Relaxed crystal structures

ZrV2O6 (I4/mmm), relaxed in r2SCAN+U:
{"group": "I4/mmm", "cell": {"a": 3.648, "c": 17.559}, "sites": [["Zr", "2a", 0, 0, 0], ["V", "4e", 0, 0, 0.38], ["O", "4e", 0, 0, 0.2912], ["O", "8g", 0, 0.5, 0.0719]]}

ZrV2O6 (Pbcn), relaxed in r2SCAN+U:
{"group": "Pbcn", "cell": {"a": 14.083, "b": 5.242, "c": 4.972}, "sites": [["Zr", "4c", 0, 0.2422, 0.75], ["V", "8d", 0.1695, 0.324, 0.3481], ["O", "8d", 0.0822, 0.0876, 0.4278], ["O", "8d", 0.086, 0.431, 1.0446], ["O", "8d", 0.2622, 0.1228, 0.1738]]}

ZrV2O6 (Pnma), relaxed in r2SCAN+U:
{"group": "Pnma", "cell": {"a": 10.661, "b": 7.11, "c": 4.899}, "sites": [["Zr", "4c", 0.4559, 0.25, 0.0495], ["V", "8d", 0.3555, 0.5099, 0.5405], ["O", "8d", 0.2898, 0.4285, 0.9011], ["O", "8d", 0.5241, 0.4531, 0.7498], ["O", "4c", 0.612, 0.25, 0.2958], ["O", "4c", 0.3586, 0.25, 0.4158]]}

ZrV2O6 (C2/m), relaxed in r2SCAN+U:
{"group": "C2/m", "cell": {"a": 4.867, "b": 8.695, "c": 4.595, "beta": 91.39}, "sites": [["Zr", "2a", 0, 0, 0], ["V", "4h", 0, 0.3399, 0.5], ["O", "4i", 0.346, 0, 0.7352], ["O", "8j", 0.1814, 0.1717, 0.2723]]}

ZrV2O6 (C2/m), relaxed in r2SCAN+U:
{"group": "C2/m", "cell": {"a": 9.706, "b": 3.644, "c": 6.547, "beta": 118.98}, "sites": [["Zr", "2a", 0, 0, 0], ["V", "4i", 0.8171, 0, 0.3733], ["O", "4i", 0.9675, 0, 0.2966], ["O", "4i", 0.6407, 0, 0.0866], ["O", "4i", 0.2567, 0, 0.3811]]}

ZrV2O6 (C2/c), relaxed in r2SCAN+U:
{"group": "C2/c", "cell": {"a": 14.243, "b": 5.252, "c": 5.079, "beta": 92.72}, "sites": [["Zr", "4e", 0, 0.2199, 0.75], ["V", "8f", 0.1662, 0.3275, 0.3389], ["O", "8f", 0.0796, 0.0853, 0.4438], ["O", "8f", 0.0877, 0.4302, 0.0477], ["O", "8f", 0.2651, 0.1409, 0.2916]]}

ZrV2O6 (Aea2), relaxed in r2SCAN+U:
{"group": "Aea2", "cell": {"a": 5.226, "b": 14.102, "c": 4.983}, "sites": [["Zr", "4a", 0, 0, 0.75], ["V", "8b", 0.0726, 0.1695, 0.353], ["O", "8b", 0.836, 0.0833, 0.4296], ["O", "8b", 0.1808, 0.085, 0.0478], ["O", "8b", 0.8738, 0.2633, 0.1791]]}

ZrV2O6 (Pca21), relaxed in r2SCAN+U:
{"group": "Pca2_1", "cell": {"a": 5.291, "b": 14.041, "c": 4.992}, "sites": [["Zr", "4a", 0.0074, 0.4091, 0.16], ["V", "4a", 0.0842, 0.0799, 0.2481], ["V", "4a", 0.9222, 0.2391, 0.7536], ["O", "4a", 0.8885, 0.9927, 0.3993], ["O", "4a", 0.8746, 0.1717, 0.083], ["O", "4a", 0.1299, 0.1495, 0.5733], ["O", "4a", 0.8262, 0.322, 0.4429], ["O", "4a", 0.1517, 0.3268, 0.8383], ["O", "4a", 0.8052, 0.5023, -0.0769]]}

ZrV2O6 (Pbca), relaxed in r2SCAN+U:
{"group": "Pbca", "cell": {"a": 27.972, "b": 5.344, "c": 5.068}, "sites": [["Zr", "8c", 0.45, 0.0306, 0.3423], ["V", "8c", 0.2896, 0.09, 0.4305], ["V", "8c", 0.3685, 0.913, 0.9321], ["O", "8c", 0.2465, 0.8896, 0.5775], ["O", "8c", 0.3358, 0.8753, 0.2673], ["O", "8c", 0.324, 0.1294, 0.75], ["O", "8c", 0.413, 0.809, 0.6314], ["O", "8c", 0.4083, 0.1581, 0.0133], ["O", "8c", 0.511, 0.8333, 0.3274]]}

ZrV2O6 (P21/c), relaxed in r2SCAN+U:
{"group": "P2_1/n", "cell": {"a": 5.293, "b": 5.007, "c": 14.033, "beta": 91.09}, "sites": [["Zr", "4e", 0.2332, 0.7269, 0.0015], ["V", "4e", 0.3286, 0.3086, 0.1739], ["V", "4e", 0.6802, 0.8415, 0.1647], ["O", "4e", 0.0829, 0.429, 0.0811], ["O", "4e", 0.4179, 0.0298, 0.0884], ["O", "4e", 0.1379, 0.174, 0.261], ["O", "4e", 0.9042, 0.9307, 0.0822], ["O", "4e", 0.5624, 0.533, 0.0883], ["O", "4e", 0.8634, 0.6657, 0.2634]]}

ZrV2O6 (P21/c), relaxed in r2SCAN+U+rVV10:
{"group": "P2_1/n", "cell": {"a": 5.262, "b": 4.995, "c": 14.006, "beta": 90.86}, "sites": [["Zr", "4e", 0.2337, 0.7297, 0.0012], ["V", "4e", 0.328, 0.3127, 0.1734], ["V", "4e", 0.6802, 0.843, 0.1651], ["O", "4e", 0.0813, 0.4298, 0.0814], ["O", "4e", 0.421, 0.0355, 0.0875], ["O", "4e", 0.1372, 0.1779, 0.2618], ["O", "4e", 0.9081, 0.9306, 0.0825], ["O", "4e", 0.5624, 0.5369, 0.088], ["O", "4e", 0.8637, 0.6681, 0.2635]]}

ZrV2O6 (Pbca), relaxed in r2SCAN+U:
{"group": "Pbca", "cell": {"a": 8.856, "b": 11.579, "c": 9.203}, "sites": [["Zr", "8c", 0.1446, 0.0963, 0.0172], ["V", "8c", 0.0006, 0.1073, 0.406], ["V", "8c", 0.2444, 0.1519, 0.6251], ["O", "8c", 0.0704, 0.0973, 0.2402], ["O", "8c", 0.0855, 0.5815, 0.5431], ["O", "8c", 0.0871, 0.2226, 0.5208], ["O", "8c", 0.1423, 0.0109, 0.532], ["O", "8c", 0.1781, 0.6954, 0.1117], ["O", "8c", 0.2131, 0.1238, 0.803]]}

ZrV2O6 (Pbca), relaxed in r2SCAN+U+rVV10:
{"group": "Pbca", "cell": {"a": 8.827, "b": 11.554, "c": 9.185}, "sites": [["Zr", "8c", 0.1448, 0.0962, 0.018], ["V", "8c", 0.0013, 0.1073, 0.4064], ["V", "8c", 0.2448, 0.1521, 0.6261], ["O", "8c", 0.0725, 0.0965, 0.241], ["O", "8c", 0.0853, 0.582, 0.5426], ["O", "8c", 0.0865, 0.2228, 0.5224], ["O", "8c", 0.1422, 0.0111, 0.5331], ["O", "8c", 0.1772, 0.6954, 0.1129], ["O", "8c", 0.2145, 0.1239, 0.8043]]}
